Relaxed structures from a DFT study of interstitial H in amorphous In-Ga-Zn oxide (In:Ga:Zn = 2:1:3)

They can include metastable forms and reference structures, such as a clean host or a free molecule. Learned potentials proposed many of the starting structures, and made any amorphous part.

A periodic cell (Ga12HIn24O90Zn36, charge +1), relaxed in r2SCAN:
163
Lattice="12.5641 0 0 0 12.5641 0 0 0 12.5641" pbc="T T T"
O 1.961 9.984 0.027
In 9.735 1.528 0.094
O 8.551 10.214 0.169
Zn 5.524 7.069 0.265
O 2.754 2.031 0.382
O 10.282 5.583 0.525
O 0.881 6.901 0.465
Zn 4.097 9.798 0.534
O 3.706 4.877 0.559
In 0.286 8.879 0.75
O 3.912 11.915 0.808
O 0.631 0.323 0.895
Ga 0.875 2.153 0.916
O 5.764 2.249 0.938
O 6.612 5.518 0.894
Zn 2.64 6.394 0.936
O 3.923 7.893 1.017
O 8.609 3.119 1.116
O 11.492 2.525 1.163
Zn 1.941 11.563 1.195
O 6.953 8.229 1.448
Ga 11.582 12.307 1.532
In 5.24 4.147 1.745
O 11.643 10.438 1.706
O 9.778 0.245 1.862
Zn 8.875 11.1 1.883
O 6.985 11.75 2.018
Zn 6.572 1.156 2.236
Ga 10.567 6.156 2.236
O 11.354 7.837 2.336
Zn 6.514 9.823 2.447
O 1.534 8.777 2.737
O 4.573 9.953 2.748
Zn 4.151 11.96 2.726
Ga 8.648 3.814 2.786
O 1.145 2.688 2.857
Zn 11.796 3.34 2.912
In 7.134 6.66 2.851
O 8.98 5.687 2.982
O 2.406 6.067 2.954
O 11.94 5.259 3.071
In 3.7 7.875 3.135
Ga 10.909 9.455 3.123
O 2.222 11.804 3.146
O 5.117 6.292 3.171
In 0.588 6.953 3.279
O 6.895 4.13 3.421
O 9.134 9.795 3.366
O 11.855 0.3 3.491
O 4.116 3.537 3.542
Zn 2.234 4.217 3.477
Zn 9.949 1.154 3.62
O 7.842 1.616 3.656
O 5.253 0.566 3.75
O 10.057 3.142 3.897
In 1.161 0.848 4.211
In 1.554 10.094 4.358
Zn 5.321 4.877 4.504
O 6.749 10.328 4.544
In 7.449 12.271 4.475
Ga 4.502 2.027 4.578
O 11.878 9.954 4.607
O 7.134 7.702 4.744
Zn 4.787 10.24 4.706
O 3.335 8.892 5.022
Ga 8.38 9.087 4.998
O 9.465 12.409 5.002
O 9.838 7.775 5.182
Zn 11.288 11.78 5.159
In 7.793 3.033 5.289
O 0.274 7.368 5.283
O 2.873 1.567 5.355
O 1.666 4.849 5.509
O 1.24 11.656 5.658
O 5.746 2.698 5.774
O 0.077 2.304 5.897
Zn 10.885 3.225 5.933
O 7.841 5.043 6.027
Zn 11.454 8.55 5.995
Ga 0.149 5.767 6.118
Ga 9.285 6.236 6.098
O 5.069 5.617 6.207
Zn 1.851 3.012 6.341
O 10.911 5.227 6.399
O 4.426 11.121 6.411
O 7.243 0.086 6.545
O 9.264 2.489 6.64
Zn 3.043 0.011 6.747
Zn 3.2 5.544 6.668
In 6.455 7.175 6.675
O 8.39 9.946 6.691
Zn 9.352 0.517 7.024
O 11.275 12.391 7.053
In 3.635 9.275 7.247
In 6.517 10.805 7.188
Zn 6.123 1.381 7.277
Zn 6.342 4.5 7.404
O 1.573 9.295 7.403
O 8.469 7.262 7.467
O 5.673 8.876 7.594
In 0.285 11.027 7.603
Zn 12.386 1.377 7.655
O 3.041 3.841 7.682
O 11.38 9.387 7.701
O 0.432 6.235 7.908
O 1.546 0.217 7.954
O 3.22 7.099 7.957
O 4.424 0.806 8.058
Ga 1.458 7.688 8.31
O 6.46 2.904 8.44
In 9.348 9.221 8.438
O 12.268 3.665 8.645
O 6.168 6.066 8.613
O 8.914 0.956 8.946
In 11.136 5.49 8.85
Zn 1.532 4.16 8.984
In 4.31 2.632 9.052
O 9.132 4.857 9.063
O 3.799 10.052 9.339
O 6.407 11.319 9.268
In 8.55 2.91 9.378
O 10.387 7.507 9.447
In 8.043 6.632 9.481
O 12.229 1.097 9.642
Zn 4.549 12.079 9.551
In 4.276 6.192 9.665
Zn 1.589 0.815 9.798
Zn 11.838 8.926 9.803
O 0.159 10.762 9.768
O 7.749 8.719 9.922
O 9.703 10.866 9.858
Zn 8.127 12.098 9.937
O 2.431 2.565 9.978
In 5.738 9.325 10.034
O 1.174 8.183 10.063
Zn 11.223 12.143 10.131
O 2.352 5.44 10.309
Zn 11.885 2.808 10.377
O 4.75 4.219 10.427
In 2.044 10.226 10.507
H 5.712 4.099 10.652
O 2.856 12.241 10.743
O 5.013 1.261 10.937
O 11.785 5.608 10.856
O 5.16 7.493 10.955
O 7.251 3.455 11.083
Zn 0.914 6.5 11.134
O 10.091 2.997 11.166
Zn 10.499 7.004 11.513
O 8.448 6.702 11.558
In 2.76 3.762 11.685
O 7.759 0.552 11.822
Ga 6.501 1.94 11.829
O 11.322 8.809 11.804
Zn 10.207 10.432 11.805
O 0.657 3.397 12.024
O 5.672 10.139 11.989
Ga 3.667 0.681 12.128
O 10.837 12.305 12.111
Zn 7.868 8.498 12.188
Zn 11.515 4.257 12.43
In 8.317 4.769 12.392
Zn 6.938 11.443 12.528

A periodic cell (Ga12HIn24O90Zn36, charge +1), relaxed in HSE06:
163
Lattice="12.5641 0 0 0 12.5641 0 0 0 12.5641" pbc="T T T"
O 1.947 9.989 0.013
In 9.742 1.532 0.094
O 8.555 10.211 0.17
Zn 5.505 7.081 0.282
O 2.741 2.023 0.366
O 10.257 5.584 0.507
O 0.891 6.921 0.461
Zn 4.091 9.801 0.538
O 3.678 4.846 0.588
In 0.284 8.882 0.741
O 3.894 11.916 0.799
O 0.619 0.329 0.893
Ga 0.866 2.155 0.907
O 6.582 5.52 0.915
O 5.783 2.256 0.957
Zn 2.638 6.391 0.96
O 3.91 7.897 1.04
O 11.492 2.531 1.147
O 8.622 3.14 1.102
Zn 1.929 11.57 1.185
O 6.941 8.229 1.46
Ga 11.58 12.309 1.54
In 5.232 4.135 1.749
O 11.64 10.439 1.701
O 9.782 0.25 1.851
Zn 8.875 11.104 1.884
O 6.985 11.739 2.008
Ga 10.559 6.163 2.209
Zn 6.563 1.135 2.256
O 11.345 7.837 2.324
Zn 6.505 9.83 2.463
O 1.515 8.775 2.739
Zn 4.134 11.956 2.716
Ga 8.652 3.837 2.768
O 4.565 9.956 2.762
O 1.144 2.688 2.853
Zn 11.794 3.347 2.893
O 8.96 5.708 2.939
In 7.119 6.675 2.861
O 11.932 5.269 3.03
O 2.391 6.081 2.972
In 3.684 7.883 3.148
Ga 10.902 9.45 3.11
O 2.209 11.805 3.144
O 5.113 6.316 3.195
In 0.571 6.958 3.275
O 6.905 4.114 3.422
O 9.13 9.785 3.365
O 11.856 0.315 3.483
Zn 2.241 4.22 3.471
Zn 9.936 1.15 3.619
O 4.126 3.543 3.552
O 5.231 0.562 3.744
O 7.833 1.581 3.674
O 10.046 3.147 3.866
In 1.16 0.843 4.202
In 1.539 10.1 4.341
Zn 5.336 4.884 4.506
O 6.752 10.334 4.548
In 7.464 12.26 4.508
Ga 4.508 2.026 4.578
O 11.867 9.935 4.59
Zn 4.793 10.231 4.722
O 7.134 7.7 4.754
O 3.315 8.91 5.017
Ga 8.384 9.076 5.003
O 9.475 12.39 4.995
O 9.828 7.765 5.192
Zn 11.31 11.776 5.152
O 2.873 1.561 5.345
In 7.791 3.025 5.265
O 0.26 7.352 5.27
O 1.667 4.854 5.527
O 1.164 11.648 5.624
O 5.762 2.675 5.768
O 0.077 2.301 5.908
Zn 10.884 3.235 5.926
O 7.858 5.022 6.019
Zn 11.451 8.545 5.985
Ga 0.153 5.771 6.132
Ga 9.286 6.227 6.106
O 5.088 5.618 6.215
Zn 1.854 3.016 6.33
O 10.917 5.226 6.394
O 4.425 11.118 6.425
O 7.237 0.061 6.561
O 9.266 2.469 6.581
Zn 3.22 5.536 6.684
In 6.456 7.181 6.682
O 8.376 9.924 6.701
Zn 3.084 0.035 6.758
Zn 9.362 0.522 7.021
O 11.272 12.358 7.061
In 6.517 10.792 7.204
Zn 6.155 1.391 7.296
In 3.632 9.284 7.255
Zn 6.387 4.517 7.412
O 1.586 9.291 7.412
O 8.46 7.245 7.463
Zn 12.403 1.321 7.623
O 5.657 8.875 7.562
In 0.287 11.004 7.595
O 3.044 3.833 7.687
O 11.38 9.375 7.703
O 1.567 0.173 7.932
O 0.414 6.266 7.91
O 3.225 7.091 7.975
O 4.445 0.824 8.078
Ga 1.471 7.687 8.319
In 9.35 9.223 8.439
O 6.46 2.924 8.453
O 6.176 6.079 8.624
O 12.285 3.704 8.663
O 8.874 0.992 8.931
In 11.14 5.494 8.869
Zn 1.553 4.166 9
In 4.324 2.65 9.054
O 9.139 4.858 9.077
O 3.806 10.034 9.349
O 6.412 11.307 9.272
In 8.55 2.924 9.427
O 10.37 7.507 9.445
In 8.054 6.641 9.477
O 12.258 1.087 9.609
Zn 4.569 12.086 9.56
In 4.289 6.197 9.677
Zn 1.621 0.814 9.761
Zn 11.842 8.924 9.802
O 0.18 10.757 9.755
O 9.712 10.869 9.846
O 7.738 8.719 9.89
Zn 8.144 12.111 9.928
O 2.458 2.565 9.983
In 5.74 9.324 10.049
O 1.177 8.189 10.062
Zn 11.264 12.136 10.145
O 2.371 5.443 10.327
Zn 11.909 2.787 10.356
O 4.757 4.227 10.432
In 2.051 10.225 10.502
H 5.711 4.104 10.658
O 2.867 12.235 10.732
O 11.783 5.626 10.861
O 5.022 1.262 10.958
O 5.154 7.498 10.964
O 7.255 3.464 11.108
Zn 0.918 6.505 11.135
O 10.116 2.963 11.151
Zn 10.49 7.01 11.509
O 8.423 6.711 11.556
In 2.751 3.758 11.691
O 7.762 0.56 11.823
Ga 6.506 1.943 11.847
O 11.323 8.815 11.802
Zn 10.2 10.44 11.798
O 0.654 3.395 12.015
O 5.673 10.134 11.992
Ga 3.66 0.68 12.118
O 10.834 12.313 12.103
Zn 7.857 8.5 12.21
Zn 11.486 4.246 12.402
In 8.279 4.8 12.417
Zn 6.943 11.441 12.533

A periodic cell (Ga12In24O90Zn36), relaxed in r2SCAN:
162
Lattice="12.5641 0 0 0 12.5641 0 0 0 12.5641" pbc="T T T"
O 1.955 9.994 0.025
In 9.713 1.542 0.061
O 8.542 10.226 0.158
Zn 5.521 7.096 0.264
O 2.767 2.028 0.367
O 10.256 5.571 0.512
O 0.857 6.924 0.505
Zn 4.094 9.8 0.528
O 3.599 4.833 0.666
In 0.268 8.908 0.742
O 3.917 11.904 0.806
O 0.641 0.33 0.881
Ga 0.896 2.167 0.896
O 5.783 2.269 0.922
O 6.577 5.532 0.913
Zn 2.621 6.407 0.953
O 3.913 7.899 1.027
O 8.635 3.138 1.131
O 11.507 2.512 1.153
Zn 1.943 11.57 1.2
O 6.946 8.234 1.452
Ga 11.576 12.339 1.505
In 5.214 4.143 1.736
O 11.611 10.461 1.692
O 9.767 0.266 1.842
Zn 8.87 11.122 1.862
O 6.978 11.758 2.018
Zn 6.589 1.173 2.22
Ga 10.552 6.155 2.213
O 11.319 7.846 2.313
Zn 6.521 9.829 2.457
O 1.515 8.801 2.72
Zn 4.162 11.966 2.722
Ga 8.651 3.821 2.8
O 4.577 9.957 2.755
O 1.158 2.702 2.853
Zn 11.802 3.346 2.885
In 7.12 6.663 2.86
O 11.931 5.267 3.045
O 8.971 5.698 2.983
O 2.395 6.103 2.987
In 3.692 7.888 3.148
Ga 10.869 9.462 3.099
O 5.106 6.309 3.2
In 0.562 6.973 3.247
O 2.233 11.818 3.153
O 9.092 9.794 3.347
O 6.892 4.133 3.425
O 11.856 0.324 3.462
Zn 2.241 4.24 3.467
Zn 9.959 1.16 3.61
O 4.116 3.541 3.557
O 5.263 0.579 3.736
O 7.852 1.624 3.655
O 10.072 3.15 3.898
In 1.159 0.865 4.208
In 1.523 10.103 4.343
Zn 5.326 4.874 4.512
In 7.463 12.277 4.47
Ga 4.509 2.028 4.582
O 11.839 9.935 4.578
O 6.734 10.346 4.562
Zn 4.771 10.263 4.711
O 7.118 7.713 4.751
O 3.311 8.922 5.023
Ga 8.373 9.086 5
O 9.483 12.399 4.984
Zn 11.328 11.786 5.148
O 9.827 7.772 5.171
In 7.801 3.029 5.303
O 0.267 7.378 5.256
O 2.886 1.55 5.363
O 1.677 4.857 5.518
O 1.102 11.653 5.612
O 5.757 2.687 5.775
O 0.099 2.293 5.887
Zn 10.905 3.232 5.921
O 7.86 5.038 6.028
Zn 11.447 8.548 5.981
Ga 0.167 5.788 6.113
Ga 9.298 6.233 6.101
O 5.091 5.603 6.221
Zn 1.867 3.021 6.346
O 10.93 5.229 6.377
O 4.417 11.137 6.421
O 7.253 0.094 6.543
O 9.291 2.477 6.63
Zn 3.222 5.543 6.704
In 6.457 7.172 6.688
O 8.392 9.95 6.688
Zn 3.111 0.061 6.793
Zn 9.366 0.505 7.019
O 11.27 12.38 7.059
In 6.52 10.812 7.18
Zn 6.141 1.393 7.296
In 3.631 9.27 7.254
Zn 6.376 4.5 7.438
O 1.577 9.273 7.439
O 8.476 7.263 7.465
Zn 12.402 1.353 7.629
O 5.673 8.887 7.576
In 0.277 11.001 7.599
O 3.063 3.83 7.673
O 11.366 9.38 7.688
O 1.57 0.155 7.923
O 0.417 6.273 7.898
O 3.255 7.087 7.992
O 4.449 0.85 8.101
O 6.538 2.899 8.442
Ga 1.504 7.659 8.366
In 9.34 9.216 8.438
O 12.292 3.671 8.632
O 6.19 6.073 8.619
In 11.166 5.487 8.86
O 8.966 0.932 8.952
Zn 1.565 4.14 8.983
O 9.167 4.86 9.039
In 4.368 2.678 9.135
O 3.799 10.055 9.336
O 6.412 11.309 9.262
In 8.625 2.899 9.379
In 8.062 6.616 9.484
O 10.378 7.513 9.454
O 12.251 1.071 9.596
Zn 4.57 12.088 9.567
In 4.32 6.061 9.741
Zn 1.613 0.777 9.76
Zn 11.832 8.921 9.8
O 0.144 10.758 9.766
O 2.397 2.523 9.945
O 7.735 8.71 9.912
O 9.689 10.858 9.853
Zn 8.117 12.107 9.945
In 5.72 9.3 10.018
O 1.16 8.192 10.096
Zn 11.189 12.161 10.093
O 2.28 5.474 10.295
Zn 12.016 2.781 10.378
O 4.65 4.161 10.531
In 2.035 10.223 10.499
O 2.862 12.22 10.746
O 5.029 1.211 10.943
O 11.765 5.623 10.872
O 5.135 7.488 10.961
O 10.21 2.959 11.138
O 7.446 3.381 11.101
Zn 0.894 6.497 11.177
Zn 10.48 7.009 11.522
In 2.811 3.768 11.641
O 8.427 6.717 11.567
O 7.738 0.555 11.814
Ga 6.49 1.996 11.785
O 11.306 8.815 11.806
Zn 10.203 10.446 11.798
O 0.677 3.412 12.015
O 5.68 10.119 11.984
Ga 3.665 0.672 12.125
O 10.832 12.317 12.09
Zn 7.841 8.521 12.17
Zn 11.475 4.221 12.391
In 8.269 4.788 12.412
Zn 6.92 11.458 12.515

A periodic cell (Ga12HIn24O90Zn36, charge -1), relaxed in r2SCAN:
163
Lattice="12.5641 0 0 0 12.5641 0 0 0 12.5641" pbc="T T T"
In 9.725 1.543 0.114
O 8.544 10.221 0.139
Zn 5.515 7.056 0.194
O 2.76 1.997 0.292
Zn 3.952 9.769 0.336
O 3.651 4.801 0.535
O 0.879 6.915 0.498
O 10.309 5.591 0.554
O 5.765 2.247 0.842
O 6.545 5.502 0.776
In 0.267 8.887 0.753
O 3.868 11.833 0.792
O 0.621 0.32 0.886
Ga 0.9 2.151 0.894
Zn 2.667 6.374 0.885
O 3.904 7.917 0.953
O 11.518 2.515 1.133
O 8.653 3.135 1.172
Zn 1.915 11.555 1.17
O 6.992 8.13 1.283
Ga 11.563 12.287 1.503
In 5.236 4.127 1.695
O 11.629 10.418 1.682
O 6.829 11.706 1.741
O 9.764 0.201 1.826
Zn 6.305 9.812 1.785
Zn 8.707 11.144 1.921
Zn 6.543 1.054 2.102
Ga 10.487 6.094 2.308
O 11.289 7.805 2.343
O 1.524 8.787 2.701
Zn 4.172 11.876 2.712
O 1.153 2.669 2.818
O 4.651 9.913 2.768
Zn 11.764 3.319 2.881
O 2.416 6.083 2.883
In 7.137 6.688 2.864
Ga 8.42 3.541 2.994
O 8.899 5.598 3.007
O 11.918 5.243 3.095
O 5.11 6.367 3.052
In 3.704 7.903 3.099
Ga 10.85 9.44 3.102
O 2.229 11.777 3.112
In 0.579 6.935 3.195
O 6.705 4.201 3.296
O 9.1 9.881 3.343
O 7.863 1.667 3.375
Zn 2.231 4.226 3.399
O 11.838 0.282 3.455
Zn 9.885 1.143 3.565
O 4.095 3.549 3.599
O 5.23 0.576 3.668
O 10.088 3.101 3.912
In 1.164 0.808 4.177
In 1.56 10.074 4.345
Zn 5.315 4.966 4.438
Ga 4.553 2.039 4.583
O 11.85 10.02 4.552
O 7.04 7.886 4.72
Zn 4.956 10.175 4.689
In 7.255 0.232 4.809
O 6.807 10.697 4.86
O 3.36 8.926 4.981
Ga 8.283 9.273 4.961
O 9.365 0.001 5.051
O 9.813 7.916 5.078
Zn 11.172 11.812 5.086
O 0.26 7.454 5.198
O 1.533 4.925 5.292
O 2.895 1.595 5.351
O 1.313 11.652 5.626
O 6.08 2.161 5.677
O 0.004 2.238 5.808
Zn 10.845 3.256 5.78
O 7.816 5.317 5.78
Zn 11.434 8.628 5.929
Ga 0.084 5.843 6.012
O 4.868 5.851 5.995
Ga 9.328 6.382 5.971
Zn 1.689 3.086 6.108
O 10.871 5.292 6.279
O 4.457 11.087 6.423
In 7.628 3.423 6.455
Zn 3.098 5.615 6.537
In 6.475 6.965 6.673
O 8.5 9.972 6.716
Zn 3.052 12.512 6.694
O 7.395 0.098 6.937
O 9.459 2.549 6.903
O 11.316 12.345 6.977
Zn 9.428 0.482 7.079
In 6.573 10.737 7.145
In 3.69 9.228 7.209
O 8.509 7.273 7.447
O 1.615 9.315 7.373
H 5.077 3.518 7.498
O 2.525 4.043 7.531
Zn 6.087 1.297 7.592
Zn 12.402 1.361 7.595
O 5.725 8.773 7.601
In 0.302 11.017 7.561
O 11.432 9.346 7.682
O 0.372 6.279 7.828
O 1.557 0.197 7.903
O 3.171 7.108 7.95
O 4.335 0.797 8.107
Ga 1.415 7.721 8.276
O 7.154 2.744 8.397
In 9.379 9.187 8.411
In 3.882 2.811 8.601
O 12.079 3.691 8.664
O 6.218 5.941 8.716
In 11.104 5.564 8.834
Zn 1.289 4.351 8.987
O 9.147 4.841 8.993
O 9.389 0.75 9.112
In 9.121 2.783 9.35
O 3.803 10.051 9.318
O 6.425 11.272 9.277
Zn 6.389 4.137 9.503
In 8.11 6.637 9.461
O 10.377 7.529 9.461
O 12.261 1.104 9.567
In 4.192 6.15 9.626
Zn 4.574 12.095 9.586
O 0.135 10.805 9.726
Zn 1.593 0.74 9.758
O 2.241 2.583 9.845
Zn 11.805 8.998 9.823
Zn 8.156 12.032 9.835
O 9.716 10.74 9.867
O 1.13 8.202 10.033
O 7.73 8.682 9.962
In 5.714 9.271 9.988
Zn 11.057 12.267 10.025
O 4.579 4.112 10.212
O 2.251 5.474 10.313
Zn 12.134 2.78 10.436
In 2.012 10.236 10.425
O 2.837 12.219 10.748
O 11.778 5.631 10.851
O 5.015 7.496 10.913
O 5.094 1.065 10.972
O 7.431 3.424 11.038
O 10.269 2.958 11.179
Zn 0.881 6.553 11.165
In 2.832 3.71 11.55
O 8.502 6.646 11.532
Zn 10.516 6.998 11.567
O 7.83 0.596 11.716
Ga 6.523 1.957 11.738
O 11.317 8.809 11.811
Zn 10.232 10.472 11.834
O 0.7 3.427 12.028
O 5.677 10.089 11.994
Ga 3.709 0.628 12.129
Zn 7.945 8.49 12.071
O 10.848 12.334 12.068
Zn 6.981 11.484 12.297
Zn 11.513 4.255 12.424
In 8.319 4.779 12.503
O 1.915 9.983 12.521

A periodic cell (Ga12HIn24O90Zn36, charge -1), relaxed in HSE06:
163
Lattice="12.5641 0 0 0 12.5641 0 0 0 12.5641" pbc="T T T"
In 9.732 1.544 0.112
O 8.548 10.214 0.141
Zn 5.507 7.067 0.207
O 2.749 1.988 0.272
Zn 3.94 9.768 0.321
O 10.288 5.583 0.549
O 0.894 6.939 0.494
O 3.623 4.775 0.567
In 0.27 8.894 0.746
O 5.778 2.244 0.846
O 6.522 5.494 0.761
O 3.86 11.838 0.783
O 0.611 0.324 0.887
Ga 0.894 2.151 0.888
Zn 2.67 6.375 0.911
O 3.9 7.925 0.971
O 11.515 2.513 1.125
O 8.652 3.136 1.159
Zn 1.912 11.566 1.16
O 6.992 8.123 1.293
Ga 11.563 12.289 1.51
In 5.24 4.114 1.681
O 11.632 10.419 1.679
O 6.839 11.696 1.749
O 9.769 0.204 1.822
Zn 6.297 9.806 1.794
Zn 8.719 11.137 1.922
Zn 6.547 1.047 2.111
Ga 10.482 6.095 2.294
O 11.284 7.804 2.345
O 1.509 8.794 2.704
Zn 4.171 11.878 2.702
O 1.153 2.668 2.811
O 4.652 9.919 2.785
Zn 11.764 3.327 2.866
O 2.405 6.103 2.902
In 7.134 6.695 2.875
Ga 8.416 3.544 2.979
O 8.888 5.609 2.981
O 11.922 5.253 3.06
O 5.114 6.402 3.068
In 3.696 7.915 3.105
Ga 10.856 9.439 3.097
O 2.228 11.786 3.107
In 0.569 6.946 3.196
O 6.704 4.212 3.272
O 7.856 1.669 3.389
Zn 2.236 4.232 3.392
O 9.11 9.878 3.354
O 11.844 0.285 3.456
Zn 9.878 1.147 3.564
O 4.1 3.549 3.592
O 5.233 0.573 3.675
O 10.085 3.107 3.893
In 1.166 0.804 4.167
In 1.563 10.088 4.329
Zn 5.305 4.976 4.421
O 11.855 10.015 4.543
Ga 4.557 2.042 4.576
O 7.054 7.878 4.73
Zn 4.965 10.163 4.704
In 7.262 0.222 4.809
O 6.814 10.696 4.872
O 9.364 0.001 5.047
O 3.347 8.934 4.977
Ga 8.292 9.264 4.973
O 9.809 7.914 5.103
Zn 11.176 11.81 5.08
O 0.253 7.44 5.192
O 2.895 1.591 5.331
O 1.537 4.922 5.305
O 1.3 11.648 5.61
O 6.072 2.195 5.675
O 0.002 2.239 5.814
Zn 10.841 3.266 5.771
O 7.828 5.31 5.79
Zn 11.442 8.627 5.923
Ga 0.091 5.842 6.022
O 4.891 5.831 6.008
Ga 9.33 6.379 5.988
Zn 1.692 3.082 6.1
O 10.878 5.294 6.267
O 4.456 11.076 6.434
In 7.635 3.425 6.456
Zn 3.12 5.602 6.556
In 6.479 6.96 6.679
O 8.486 9.958 6.734
Zn 3.056 12.515 6.687
O 7.372 0.097 6.921
O 9.453 2.551 6.883
O 11.315 12.317 6.975
Zn 9.425 0.492 7.07
In 6.572 10.734 7.146
In 3.691 9.229 7.218
O 1.628 9.31 7.384
O 2.538 4.022 7.531
O 8.5 7.263 7.456
Zn 6.08 1.32 7.571
Zn 12.408 1.319 7.572
H 5.093 3.513 7.55
O 5.716 8.77 7.582
In 0.304 10.999 7.558
O 11.431 9.342 7.682
O 0.37 6.292 7.831
O 1.559 0.167 7.893
O 3.178 7.098 7.966
O 4.334 0.807 8.111
Ga 1.427 7.717 8.283
O 7.167 2.757 8.39
In 9.382 9.181 8.414
In 3.879 2.809 8.625
O 12.094 3.726 8.685
O 6.223 5.948 8.736
In 11.113 5.571 8.861
Zn 1.309 4.36 8.986
O 9.166 4.843 9.012
O 9.379 0.767 9.102
O 3.805 10.035 9.328
O 6.427 11.261 9.27
In 9.11 2.791 9.359
O 12.265 1.102 9.545
Zn 6.377 4.132 9.501
In 8.115 6.635 9.463
O 10.372 7.532 9.457
In 4.2 6.152 9.645
Zn 4.582 12.096 9.58
Zn 1.598 0.739 9.737
O 0.149 10.804 9.715
Zn 11.809 9.001 9.824
Zn 8.162 12.036 9.827
O 2.245 2.583 9.856
O 9.717 10.737 9.857
O 1.133 8.208 10.029
O 7.72 8.674 9.957
In 5.715 9.269 9.992
Zn 11.052 12.279 10.022
O 4.569 4.12 10.227
O 2.261 5.479 10.325
Zn 12.137 2.772 10.421
In 2.012 10.238 10.415
O 2.84 12.214 10.736
O 11.779 5.648 10.864
O 5.009 7.504 10.917
O 5.101 1.059 10.982
O 7.427 3.422 11.042
O 10.272 2.937 11.169
Zn 0.885 6.562 11.167
O 8.495 6.642 11.528
In 2.819 3.715 11.558
Zn 10.508 7.001 11.571
O 7.829 0.591 11.716
Ga 6.53 1.951 11.743
O 11.321 8.813 11.813
Zn 10.229 10.476 11.828
O 0.693 3.423 12.025
O 5.676 10.082 11.995
Ga 3.703 0.625 12.114
Zn 7.933 8.489 12.07
O 10.84 12.34 12.063
Zn 6.985 11.477 12.314
Zn 11.495 4.248 12.41
In 8.297 4.786 12.51
O 1.909 9.99 12.506

A periodic cell (Ga12HIn24O90Zn36, charge +1), relaxed in r2SCAN:
163
Lattice="12.5641 0 0 0 12.5641 0 0 0 12.5641" pbc="T T T"
In 9.716 1.579 0.058
Zn 5.49 7.03 0.157
O 8.565 10.221 0.167
O 2.744 2.012 0.289
Zn 3.957 9.77 0.332
In 8.467 5.098 0.395
O 6.385 5.3 0.361
O 3.609 4.8 0.514
O 0.888 6.931 0.452
O 10.546 5.664 0.577
In 0.299 8.899 0.746
O 3.896 11.859 0.775
O 0.625 0.33 0.855
Ga 0.885 2.161 0.895
O 5.7 2.191 0.852
Zn 2.651 6.383 0.874
O 3.913 7.906 0.941
O 11.488 2.522 1.126
O 8.646 3.161 1.13
Zn 1.93 11.574 1.164
O 6.972 8.034 1.268
Ga 11.551 12.314 1.438
O 11.641 10.448 1.649
In 5.203 4.121 1.668
Zn 6.3 9.768 1.695
O 9.752 0.234 1.8
O 6.848 11.678 1.772
Zn 8.738 11.147 1.939
Zn 6.486 1.011 2.092
Ga 10.57 6.187 2.337
O 11.377 7.864 2.365
O 8.822 5.747 2.565
O 1.57 8.798 2.696
O 4.675 9.907 2.738
Zn 4.204 11.876 2.705
O 1.129 2.708 2.8
Zn 11.742 3.396 2.834
O 2.421 6.076 2.885
Ga 8.374 3.398 2.965
O 5.139 6.339 3.042
In 7.134 6.821 3.043
In 3.721 7.895 3.071
Ga 10.898 9.5 3.092
O 2.26 11.799 3.098
O 6.759 4.253 3.198
In 0.622 6.972 3.248
O 11.882 5.296 3.267
O 11.856 0.291 3.422
O 7.817 1.624 3.379
Zn 2.25 4.22 3.396
O 9.132 9.867 3.354
Zn 9.961 1.149 3.544
O 4.117 3.535 3.542
O 5.272 0.55 3.743
O 10.046 3.128 3.883
In 1.175 0.838 4.13
In 1.614 10.092 4.332
Zn 5.358 4.9 4.432
Ga 4.558 2.048 4.579
O 11.908 10.015 4.55
In 7.332 0.059 4.674
Zn 4.979 10.137 4.667
O 7.055 7.924 4.816
O 6.835 10.607 4.85
O 3.398 8.905 4.966
Ga 8.354 9.279 5.005
O 9.42 12.526 4.99
O 9.848 7.912 5.099
Zn 11.256 11.815 5.063
O 2.9 1.569 5.303
O 0.318 7.448 5.253
O 1.632 4.893 5.369
O 1.334 11.664 5.613
Zn 10.888 3.278 5.746
O 7.92 5.354 5.677
O 0.041 2.275 5.774
O 5.872 2.518 5.807
Zn 11.487 8.637 5.937
Ga 0.145 5.813 6.014
Zn 1.771 3.035 6.14
O 5.003 5.706 6.059
Ga 9.396 6.405 6.052
O 10.925 5.297 6.327
In 7.666 3.478 6.387
O 4.474 11.083 6.397
Zn 3.192 5.563 6.529
Zn 3.041 12.486 6.621
In 6.508 6.959 6.727
O 8.535 10.018 6.747
O 7.358 0.135 6.777
O 9.48 2.55 6.854
O 11.348 12.349 6.943
Zn 9.43 0.419 6.997
In 6.578 10.752 7.132
In 3.72 9.224 7.191
O 1.646 9.316 7.353
Zn 6.12 1.352 7.48
Zn 12.422 1.376 7.549
O 2.807 3.878 7.542
O 8.528 7.275 7.485
In 0.339 11.032 7.549
O 5.751 8.78 7.609
O 11.457 9.353 7.696
O 0.476 6.207 7.837
O 1.597 0.252 7.887
O 3.213 7.083 7.893
O 4.401 0.786 8.037
Ga 1.458 7.709 8.234
O 7.143 2.795 8.341
In 9.397 9.188 8.433
O 12.131 3.665 8.592
In 3.805 2.549 8.824
In 11.151 5.55 8.799
O 6.267 5.977 8.75
Zn 1.367 4.348 8.858
O 9.17 4.826 8.934
O 9.332 0.716 9.002
In 9.301 2.762 9.13
O 3.832 10.058 9.303
O 6.425 11.278 9.251
Zn 6.425 4.171 9.424
O 10.404 7.511 9.447
O 12.186 1.088 9.508
In 8.188 6.619 9.526
Zn 4.559 12.045 9.545
In 4.195 6.143 9.59
O 0.19 10.833 9.706
Zn 1.469 0.625 9.791
Zn 11.854 9.011 9.788
Zn 8.138 12.036 9.825
O 2.081 2.539 9.916
O 9.699 10.746 9.883
O 4.56 4.057 10.028
O 1.167 8.188 9.993
O 7.75 8.659 9.993
In 5.737 9.251 9.979
Zn 11.015 12.253 9.991
O 2.268 5.446 10.262
Zn 12.217 2.775 10.386
In 2.043 10.193 10.419
O 2.831 12.206 10.717
O 11.819 5.606 10.792
O 4.98 1.157 10.871
O 4.96 7.51 10.884
O 10.27 2.919 11.068
Zn 0.913 6.542 11.129
O 7.102 3.571 11.195
Zn 10.627 7.02 11.541
In 2.761 3.729 11.552
O 8.614 6.681 11.605
O 7.774 0.621 11.67
Ga 6.426 1.908 11.741
H 6.609 4.238 11.796
O 11.375 8.845 11.774
Zn 10.251 10.468 11.84
O 0.675 3.427 12.036
O 5.715 10.07 12.015
O 10.825 12.353 12.042
Ga 3.657 0.636 12.104
Zn 7.976 8.5 12.082
Zn 11.494 4.228 12.334
Zn 7.02 11.478 12.312
O 1.946 9.996 12.518
